Relaxed structures: P-3m1 NiTe2(0001) on P-3m1 HfS2(0001)

12 cells of NiTe2(0001) on 13 of HfS2(0001), with [1-100] along [7-5-20]; the film is strained by −1.8% and −1.8% in the plane and +3.0% along its normal. The learned potential PET-MAD placed the film on the substrate, for up to three pairs of terminations. DFT then relaxed up to 6 Å on each side of the interface, with the rest of the substrate held and the rest of the film rigid, and the same atoms of each slab alone.

The interface (52 Hf, 36 Ni, 104 S and 72 Te atoms), relaxed in r2SCAN+rVV10:
264
Lattice="-3.6298 12.5741 0 -9.0746 -9.4306 0 0 0 50.4" pbc="T T F"
S -9.076 -5.247 6.517
S -5.446 -5.247 6.517
S -10.891 -2.104 6.517
S -7.261 -2.104 6.517
S -3.631 -2.104 6.517
S -9.076 1.04 6.517
S -5.446 1.04 6.517
S -1.817 1.04 6.517
S -10.891 4.183 6.517
S -7.261 4.183 6.517
S -3.631 4.183 6.517
S -5.446 7.327 6.517
S -3.631 10.47 6.517
Hf -7.265 -6.301 7.953
Hf -9.08 -3.157 7.953
Hf -5.45 -3.157 7.953
Hf -10.895 -0.014 7.953
Hf -7.265 -0.014 7.953
Hf -3.635 -0.014 7.953
Hf -9.08 3.13 7.953
Hf -5.45 3.13 7.953
Hf -1.82 3.13 7.953
Hf -7.265 6.273 7.953
Hf -3.635 6.273 7.953
Hf -5.45 9.417 7.953
Hf -3.635 12.56 7.953
S -9.078 -7.342 9.387
S -7.263 -4.199 9.387
S -9.078 -1.055 9.387
S -5.448 -1.055 9.387
S -1.818 -1.055 9.387
S -10.893 2.088 9.387
S -7.263 2.088 9.387
S -3.633 2.088 9.387
S -9.078 5.232 9.387
S -5.448 5.232 9.387
S -1.818 5.232 9.387
S -7.263 8.375 9.387
S -3.633 8.375 9.387
S -9.075 -5.239 12.398
S -5.445 -5.239 12.398
S -10.889 -2.096 12.398
S -7.26 -2.096 12.398
S -3.63 -2.096 12.398
S -9.075 1.048 12.398
S -5.445 1.048 12.398
S -1.815 1.048 12.398
S -10.889 4.191 12.398
S -7.26 4.191 12.398
S -3.63 4.191 12.398
S -5.445 7.335 12.398
S -3.63 10.478 12.398
Hf -7.26 -6.287 13.834
Hf -9.075 -3.143 13.834
Hf -5.445 -3.143 13.834
Hf -10.889 0 13.834
Hf -7.26 0 13.834
Hf -3.63 0 13.834
Hf 0 0 13.834
Hf -9.075 3.144 13.834
Hf -5.445 3.144 13.834
Hf -1.815 3.144 13.834
Hf -7.26 6.287 13.834
Hf -3.63 6.287 13.834
Hf -5.445 9.431 13.834
S -9.075 -7.335 15.27
S -7.26 -4.191 15.27
S -9.075 -1.048 15.27
S -5.445 -1.048 15.27
S -1.815 -1.048 15.27
S -10.889 2.096 15.27
S -7.26 2.096 15.27
S -3.63 2.096 15.27
S -9.075 5.239 15.27
S -5.445 5.239 15.27
S -1.815 5.239 15.27
S -7.26 8.383 15.27
S -3.63 8.383 15.27
S -9.075 -5.239 18.284
S -5.445 -5.239 18.284
S -10.889 -2.096 18.284
S -7.26 -2.096 18.284
S -3.63 -2.096 18.284
S -9.075 1.048 18.284
S -5.445 1.048 18.284
S -1.815 1.048 18.284
S -10.889 4.191 18.284
S -7.26 4.191 18.284
S -3.63 4.191 18.284
S -5.445 7.335 18.284
S -3.63 10.478 18.284
Hf -7.26 -6.287 19.719
Hf -9.075 -3.143 19.719
Hf -5.445 -3.143 19.719
Hf -10.889 0 19.719
Hf -7.26 0 19.719
Hf -3.63 0 19.719
Hf 0 0 19.719
Hf -9.075 3.144 19.719
Hf -5.445 3.144 19.719
Hf -1.815 3.144 19.719
Hf -7.26 6.287 19.719
Hf -3.63 6.287 19.719
Hf -5.445 9.431 19.719
S -9.075 -7.335 21.155
S -7.26 -4.191 21.155
S -9.075 -1.048 21.155
S -5.445 -1.048 21.155
S -1.815 -1.048 21.155
S -10.889 2.096 21.155
S -7.26 2.096 21.155
S -3.63 2.096 21.155
S -9.075 5.239 21.155
S -5.445 5.239 21.155
S -1.815 5.239 21.155
S -7.26 8.383 21.155
S -3.63 8.383 21.155
S -9.077 -5.228 24.128
S -5.44 -5.222 24.115
S -10.886 -2.098 24.124
S -7.262 -2.108 24.12
S -3.625 -2.096 24.129
S -9.083 1.043 24.091
S -5.434 1.036 24.101
S -1.815 1.056 24.126
S -10.902 4.212 24.101
S -7.246 4.205 24.085
S -3.607 4.198 24.115
S -5.427 7.349 24.12
S -3.639 10.488 24.121
Hf -7.254 -6.276 25.547
Hf -10.893 0.006 25.54
Hf -7.262 0.001 25.524
Hf -5.438 3.143 25.515
Hf -9.072 3.152 25.499
Hf -7.251 6.294 25.531
Hf -9.073 -9.422 25.551
Hf -9.075 -3.139 25.57
Hf -5.442 -3.138 25.563
Hf -3.627 0.001 25.556
Hf -1.81 3.146 25.567
Hf -3.625 6.289 25.559
Hf -5.442 9.436 25.568
S -7.265 2.1 26.944
S -9.06 -7.325 27.007
S -7.254 -4.19 27.013
S -9.08 -1.031 26.99
S -5.46 -1.043 26.996
S -1.812 -1.037 27.011
S -10.873 2.117 26.97
S -3.641 2.093 26.993
S -9.056 5.236 26.963
S -5.439 5.223 26.978
S -1.814 5.238 27.021
S -7.25 8.373 27.005
S -3.619 8.389 27.007
Te -8.851 -5.041 30.29
Te -5.216 -3.976 30.327
Te -7.908 -1.358 30.322
Te -4.289 -0.306 30.336
Te -0.69 0.704 30.323
Te -10.661 1.234 30.346
Te -3.413 3.369 30.317
Te -9.774 4.905 30.347
Te -6.154 5.995 30.344
Te -2.502 7.03 30.307
Te -5.229 9.637 30.334
Te -7.029 2.316 30.363
Ni -9.442 -2.94 31.634
Ni -1.28 2.824 31.643
Ni -6.734 -5.554 31.657
Ni -5.804 -1.883 31.678
Ni -2.184 -0.846 31.693
Ni -8.532 0.724 31.685
Ni -4.898 1.788 31.681
Ni -11.273 3.334 31.684
Ni -7.642 4.407 31.694
Ni -4.009 5.458 31.66
Ni -6.736 8.076 31.694
Ni -3.102 9.103 31.679
Te -1.874 4.921 32.946
Te -8.237 -7.131 32.969
Te -7.325 -3.46 32.963
Te -3.691 -2.409 33.012
Te -10.043 -0.858 32.972
Te -6.402 0.207 32.994
Te -2.772 1.258 32.986
Te -9.142 2.818 33
Te -5.503 3.883 32.989
Te -8.245 6.502 32.998
Te -4.606 7.539 32.995
Te -3.693 11.194 33.004
Te -8.964 -5 35.719
Te -5.334 -3.952 35.719
Te -8.057 -1.333 35.719
Te -4.427 -0.285 35.719
Te -0.797 0.763 35.719
Te -10.779 1.287 35.719
Te -7.149 2.335 35.719
Te -3.519 3.382 35.719
Te -9.871 4.954 35.719
Te -6.242 6.002 35.719
Te -2.612 7.05 35.719
Te -5.334 9.669 35.719
Ni -6.847 -5.524 37.06
Ni -9.569 -2.905 37.06
Ni -5.939 -1.857 37.06
Ni -2.309 -0.809 37.06
Ni -8.662 0.763 37.06
Ni -5.032 1.811 37.06
Ni -1.402 2.858 37.06
Ni -11.384 3.382 37.06
Ni -7.754 4.43 37.06
Ni -4.124 5.478 37.06
Ni -6.847 8.098 37.06
Ni -3.217 9.146 37.06
Te -8.359 -7.096 38.401
Te -7.452 -3.429 38.401
Te -3.822 -2.381 38.401
Te -10.174 -0.809 38.401
Te -6.544 0.239 38.401
Te -2.914 1.287 38.401
Te -9.267 2.859 38.401
Te -5.637 3.906 38.401
Te -2.007 4.954 38.401
Te -8.359 6.526 38.401
Te -4.729 7.574 38.401
Te -3.822 11.241 38.401
Te -8.957 -5 41.186
Te -5.327 -3.952 41.186
Te -8.049 -1.332 41.186
Te -4.419 -0.285 41.186
Te -0.79 0.763 41.186
Te -10.772 1.287 41.186
Te -7.142 2.335 41.186
Te -3.512 3.383 41.186
Te -9.864 4.955 41.186
Te -6.234 6.002 41.186
Te -2.604 7.05 41.186
Te -5.327 9.67 41.186
Ni -6.838 -5.525 42.509
Ni -9.56 -2.905 42.509
Ni -5.93 -1.857 42.509
Ni -2.301 -0.81 42.509
Ni -8.653 0.762 42.509
Ni -5.023 1.81 42.509
Ni -1.393 2.858 42.509
Ni -11.375 3.382 42.509
Ni -7.745 4.43 42.509
Ni -4.116 5.477 42.509
Ni -6.838 8.097 42.509
Ni -3.208 9.145 42.509
Te -8.352 -7.096 43.882
Te -7.444 -3.429 43.882
Te -3.815 -2.381 43.882
Te -10.167 -0.809 43.882
Te -6.537 0.239 43.882
Te -2.907 1.287 43.882
Te -9.259 2.858 43.882
Te -5.63 3.906 43.882
Te -2 4.954 43.882
Te -8.352 6.526 43.882
Te -4.722 7.574 43.882
Te -3.815 11.241 43.882

The strained slab of P-3m1 NiTe2(0001) alone (36 Ni and 72 Te atoms), relaxed in r2SCAN+rVV10:
108
Lattice="-3.6298 12.5741 0 -9.0746 -9.4306 0 0 0 26.88" pbc="T T F"
Te -8.831 -5.038 6.676
Te -5.201 -3.99 6.676
Te -7.924 -1.37 6.676
Te -4.294 -0.322 6.676
Te -0.664 0.725 6.676
Te -10.646 1.249 6.676
Te -7.016 2.297 6.676
Te -3.386 3.345 6.676
Te -9.739 4.917 6.676
Te -6.109 5.965 6.676
Te -2.479 7.013 6.676
Te -5.201 9.632 6.676
Ni -6.706 -5.564 8.032
Ni -9.428 -2.944 8.032
Ni -5.798 -1.896 8.032
Ni -2.168 -0.849 8.032
Ni -8.521 0.723 8.032
Ni -4.891 1.771 8.032
Ni -1.261 2.819 8.032
Ni -11.243 3.343 8.032
Ni -7.613 4.391 8.032
Ni -3.983 5.439 8.032
Ni -6.706 8.058 8.032
Ni -3.076 9.106 8.032
Te -8.208 -7.138 9.352
Te -7.301 -3.471 9.352
Te -3.671 -2.423 9.352
Te -10.023 -0.851 9.352
Te -6.393 0.197 9.352
Te -2.763 1.245 9.352
Te -9.115 2.816 9.352
Te -5.486 3.864 9.352
Te -1.856 4.912 9.352
Te -8.208 6.484 9.352
Te -4.578 7.532 9.352
Te -3.671 11.199 9.352
Te -8.846 -5.027 12.1
Te -5.216 -3.979 12.1
Te -7.939 -1.36 12.1
Te -4.309 -0.312 12.1
Te -0.679 0.736 12.1
Te -10.661 1.26 12.1
Te -7.031 2.308 12.1
Te -3.402 3.356 12.1
Te -9.754 4.927 12.1
Te -6.124 5.975 12.1
Te -2.494 7.023 12.1
Te -5.216 9.643 12.1
Ni -6.729 -5.551 13.441
Ni -9.451 -2.931 13.441
Ni -5.821 -1.884 13.441
Ni -2.192 -0.836 13.441
Ni -8.544 0.736 13.441
Ni -4.914 1.784 13.441
Ni -1.284 2.832 13.441
Ni -11.266 3.356 13.441
Ni -7.636 4.403 13.441
Ni -4.007 5.451 13.441
Ni -6.729 8.071 13.441
Ni -3.099 9.119 13.441
Te -8.241 -7.123 14.782
Te -7.334 -3.455 14.782
Te -3.704 -2.408 14.782
Te -10.056 -0.836 14.782
Te -6.426 0.212 14.782
Te -2.797 1.26 14.782
Te -9.149 2.832 14.782
Te -5.519 3.879 14.782
Te -1.889 4.927 14.782
Te -8.241 6.499 14.782
Te -4.612 7.547 14.782
Te -3.704 11.214 14.782
Te -8.839 -5.027 17.567
Te -5.209 -3.979 17.567
Te -7.932 -1.359 17.567
Te -4.302 -0.311 17.567
Te -0.672 0.736 17.567
Te -10.654 1.26 17.567
Te -7.024 2.308 17.567
Te -3.394 3.356 17.567
Te -9.746 4.928 17.567
Te -6.117 5.976 17.567
Te -2.487 7.023 17.567
Te -5.209 9.643 17.567
Ni -6.72 -5.552 18.89
Ni -9.443 -2.932 18.89
Ni -5.813 -1.884 18.89
Ni -2.183 -0.837 18.89
Ni -8.535 0.735 18.89
Ni -4.905 1.783 18.89
Ni -1.275 2.831 18.89
Ni -11.258 3.355 18.89
Ni -7.628 4.403 18.89
Ni -3.998 5.451 18.89
Ni -6.72 8.07 18.89
Ni -3.09 9.118 18.89
Te -8.234 -7.123 20.263
Te -7.327 -3.456 20.263
Te -3.697 -2.408 20.263
Te -10.049 -0.836 20.263
Te -6.419 0.212 20.263
Te -2.789 1.26 20.263
Te -9.142 2.832 20.263
Te -5.512 3.879 20.263
Te -1.882 4.927 20.263
Te -8.234 6.499 20.263
Te -4.604 7.547 20.263
Te -3.697 11.214 20.263
